Hexagonal Sc2InP3 from first principles

This crystal was derived from Sc2GaP3 (P-6m2; itself a randomly generated crystal) by replacing Ga by In.

Method
r2SCAN: meta-GGA DFT (VASP), gave the structure
PBEsol: plane-wave DFT (VASP), relaxed for itself
MACE-MPA-0: machine-learned potential, relaxed for itself

Computing times, on virtual CPUs of a shared Intel Xeon server
Method | k-points | One run
r2SCAN (VASP) | 11×11×4 | 2.7 min on 1 CPU
PBEsol (VASP) | 11×11×4 | 86 s on 1 CPU
MS2 (VASP) | 11×11×4 | 3.9 min on 1 CPU
MACE-MPA-0 | n/a | under 1 s on 1 CPU
One run is the wall time to compute the 6-atom cell from scratch, at fixed geometry with those k-points, plus any analysis of its bands, orbitals and charges, which differs between methods.

A machine-learned potential finds that this structure, once disturbed, distorts and gains at least 34 meV per atom. The formation energy's elemental references include orthorhombic P. The density of states is a broadened average over interpolated bands, and can be 20% or more from the value at the Fermi level itself.

Properties
Formation energy (eV/atom): r2SCAN gives −0.990, PBEsol gives −0.869, MACE-MPA-0 gives −0.847
Volume per atom (Å³): r2SCAN gives 19.95, PBEsol gives 19.32, MACE-MPA-0 gives 19.86
Density of states at E_F (states/eV per atom): r2SCAN gives 0.17, PBEsol gives 0.20

It has no band gap in r2SCAN, and the states at the Fermi level are mainly Sc d and P p.

Stability
At 0 K, MACE-MPA-0 finds it unstable against strain.

Structure
data_Sc2InP3
_symmetry_space_group_name_H-M 'P-6m2'
_symmetry_Int_Tables_number 187
_cell_length_a 3.788
_cell_length_b 3.788
_cell_length_c 9.633
_cell_angle_alpha 90
_cell_angle_beta 90
_cell_angle_gamma 120
loop_
_atom_site_label
_atom_site_fract_x
_atom_site_fract_y
_atom_site_fract_z
P1 0.3333 0.6667 0.3249
P2 0 0 0
Sc1 0.6667 0.3333 0.1666
In1 0.6667 0.3333 0.5